Relaxed crystal structures

PbMnTeO6 (P312), relaxed in r2SCAN+rVV10:
{"group": "P312", "cell": {"a": 5.087, "c": 5.394}, "sites": [["Pb", "1b", 0, 0, 0.5], ["Mn", "1c", "1/3", "2/3", 0], ["Te", "1e", "2/3", "1/3", 0], ["O", "6l", 0.0045, 0.3827, 0.1984]]}

MnMoTeO6 (P21212), relaxed in r2SCAN+rVV10:
{"group": "P2_12_12", "cell": {"a": 5.09, "b": 5.275, "c": 8.872}, "sites": [["Mn", "2a", 0, 0, 0.0239], ["Te", "2b", 0, 0.5, 0.2531], ["Mo", "2b", 0, 0.5, 0.6868], ["O", "4c", 0.2157, 0.325, 0.1128], ["O", "4c", 0.2467, 0.8167, 0.2084], ["O", "4c", 0.3409, 0.2082, 0.4298]]}

MnNi6GeTe (Cmcm), relaxed in r2SCAN+rVV10:
{"group": "Cmcm", "cell": {"a": 3.571, "b": 37.168, "c": 3.611}, "sites": [["Mn", "4c", 0, 0.0259, 0.25], ["Ni", "4c", 0, 0.4749, 0.25], ["Ni", "4c", 0, 0.5724, 0.25], ["Ni", "4c", 0, 0.9278, 0.25], ["Ge", "4c", 0, 0.118, 0.25], ["Ni", "4c", 0, 0.382, 0.25], ["Ni", "4c", 0, 0.6639, 0.25], ["Ni", "4c", 0, 0.8364, 0.25], ["Te", "4c", 0, 0.2902, 0.25]]}

MnNi6GeTe (Amm2), relaxed in r2SCAN+rVV10:
{"group": "Amm2", "cell": {"a": 3.61, "b": 3.609, "c": 36.678}, "sites": [["Mn", "2a", 0, 0, -0.0002], ["Mn", "2b", 0.5, 0, 0.5], ["Ni", "2b", 0.5, 0, 0.8612], ["Ge", "2a", 0, 0, 0.3609], ["Ni", "2a", 0, 0, 0.815], ["Ni", "2b", 0.5, 0, 0.315], ["Ni", "2a", 0, 0, 0.9065], ["Ni", "2b", 0.5, 0, 0.4068], ["Ni", "2b", 0.5, 0, 0.9516], ["Ni", "2a", 0, 0, 0.4524], ["Ni", "2b", 0.5, 0, 0.0486], ["Ni", "2a", 0, 0, 0.5486], ["Ni", "2a", 0, 0, 0.095], ["Ge", "2b", 0.5, 0, 0.5945], ["Ni", "2b", 0.5, 0, 0.1409], ["Ni", "2a", 0, 0, 0.6408], ["Te", "2a", 0, 0, 0.1873], ["Te", "2b", 0.5, 0, 0.7686]]}

MnNi6BeTe (Amm2), relaxed in r2SCAN+rVV10:
{"group": "Amm2", "cell": {"a": 3.571, "b": 3.537, "c": 36.078}, "sites": [["Mn", "2a", 0, 0, 0.4738], ["Mn", "2b", 0.5, 0, 0.5284], ["Be", "2b", 0.5, 0, 0.889], ["Be", "2a", 0, 0, 0.3884], ["Ni", "2a", 0, 0, 0.8509], ["Ni", "2b", 0.5, 0, 0.3511], ["Ni", "2a", 0, 0, 0.9252], ["Ni", "2b", 0.5, 0, 0.4253], ["Ni", "2b", 0.5, 0, 0.975], ["Ni", "2a", 0, 0, 0.0271], ["Ni", "2b", 0.5, 0, 0.0765], ["Ni", "2a", 0, 0, 0.5771], ["Ni", "2a", 0, 0, 0.1232], ["Ni", "2b", 0.5, 0, 0.6232], ["Ni", "2b", 0.5, 0, 0.1707], ["Ni", "2a", 0, 0, 0.6699], ["Te", "2a", 0, 0, 0.2189], ["Te", "2b", 0.5, 0, 0.8019]]}

MnNi6GeTe (Amm2), relaxed in r2SCAN+rVV10:
{"group": "Amm2", "cell": {"a": 3.564, "b": 3.593, "c": 37.504}, "sites": [["Mn", "2a", 0, 0, 0.5694], ["Mn", "2a", 0, 0, 0.6611], ["Ge", "2a", 0, 0, 0.3846], ["Ge", "2a", 0, 0, 0.4774], ["Ni", "2a", 0, 0, 0.8392], ["Ni", "2b", 0.5, 0, 0.3391], ["Ni", "2b", 0.5, 0, 0.8851], ["Ni", "2a", 0, 0, 0.9307], ["Ni", "2b", 0.5, 0, 0.4308], ["Ni", "2b", 0.5, 0, 0.9765], ["Ni", "2a", 0, 0, 0.0228], ["Ni", "2b", 0.5, 0, 0.5228], ["Ni", "2b", 0.5, 0, 0.0688], ["Ni", "2a", 0, 0, 0.1158], ["Ni", "2b", 0.5, 0, 0.6154], ["Ni", "2b", 0.5, 0, 0.1623], ["Te", "2a", 0, 0, 0.2121], ["Te", "2b", 0.5, 0, 0.7933]]}
